Relaxed structures from a DFT study of a free-standing (101) film of 8 cation layers cut from polar orthorhombic (Pca21) HfO2; polar axis c, bare

They can include metastable forms, forms that only their symmetry keeps from distorting, and reference structures, such as a clean host or a free molecule. Many lattices were held, and may come from another functional. Learned potentials proposed many of the starting structures, and made any amorphous part.

A film (16 Hf and 32 O atoms), relaxed in r2SCAN+rVV10:
48
Lattice="5.0147 0 0 0 7.2581 0 0 0 27.9" pbc="T T F"
O 4.576 2.871 7.023
O 2.101 2.048 7.23
O 2.355 5.703 7.176
Hf 1.333 0.183 7.507
Hf 1.036 4.038 7.563
O 4.961 5.877 7.594
Hf 3.622 2.192 8.693
O 2.62 0.195 9.043
O 0.219 0.966 8.98
O 2.438 3.914 9.036
Hf 3.618 5.615 9.091
O 4.955 3.871 9.382
O 2.725 2.066 10.698
O 4.709 6.348 10.669
Hf 1.296 0.346 10.835
O 2.325 5.596 10.874
Hf 1.405 3.688 11.005
O 0.307 2.014 11.524
O 0.319 4.525 12.54
Hf 3.699 5.713 12.542
O 2.383 0.243 12.553
O 2.7 3.691 12.688
Hf 3.712 1.845 12.82
O 4.818 0.065 13.234
O 2.694 5.639 14.324
O 4.752 2.635 14.395
Hf 1.362 3.841 14.403
O 2.384 1.797 14.533
Hf 1.355 7.229 14.63
O 0.308 5.453 15.188
O 2.47 3.749 16.077
O 0.272 0.733 16.191
Hf 3.696 2.003 16.277
O 2.675 7.171 16.36
Hf 3.706 5.321 16.476
O 4.788 3.588 17.071
Hf 1.308 0.034 17.992
O 2.582 1.863 18.017
O 2.264 5.255 18.169
O 4.616 6.169 18.151
Hf 1.238 3.498 18.642
O 0.172 1.631 18.828
O 2.208 7.255 19.75
Hf 3.553 1.493 19.941
Hf 3.655 5.541 19.891
O 0.161 4.292 20.036
O 2.715 3.362 20.164
O 4.341 7.116 20.877

A film (16 Hf and 32 O atoms), relaxed in r2SCAN+rVV10:
48
Lattice="5.0147 0 0 0 7.2581 0 0 0 29" pbc="T T F"
O 1.789 6.197 6.997
O 2.683 1.736 7.841
O 0.219 2.731 7.756
Hf 1.143 0.519 8.004
Hf 1.063 4.582 8.004
O 4.745 6.071 8.239
O 2.738 4.427 9.031
Hf 3.73 2.567 9.236
O 2.135 7.119 9.711
O 4.797 0.857 9.77
O 0.088 4.163 10.012
Hf 3.839 6.011 9.984
O 2.288 2.446 10.832
Hf 1.271 0.689 11.396
O 2.703 5.29 11.67
O 0.097 6.229 11.654
Hf 1.173 3.962 11.773
O 0.09 2.144 12.183
O 2.706 0.497 12.832
Hf 3.728 5.9 13.333
O 2.404 3.418 13.536
O 0.019 4.343 13.526
Hf 3.835 2 13.765
O 4.886 0.135 14.164
O 2.379 5.765 14.837
Hf 1.327 3.901 15.235
O 2.527 1.555 15.473
O 4.912 2.482 15.466
Hf 1.22 0 15.668
O 0.197 5.403 16.168
O 2.598 3.754 16.815
Hf 3.679 1.936 17.228
O 0.197 0.611 17.331
O 2.606 6.931 17.348
Hf 3.777 5.21 17.604
O 4.793 3.453 18.171
O 2.596 1.738 18.99
Hf 1.331 7.148 19.017
O 2.289 5.043 19.228
O 4.643 6.038 19.289
Hf 1.222 3.334 19.766
O 0.232 1.474 19.972
O 2.239 7.087 20.761
Hf 3.57 1.32 20.997
Hf 3.651 5.382 20.997
O 2.725 3.169 21.246
O 0.174 4.163 21.162
O 4.297 6.961 22.003
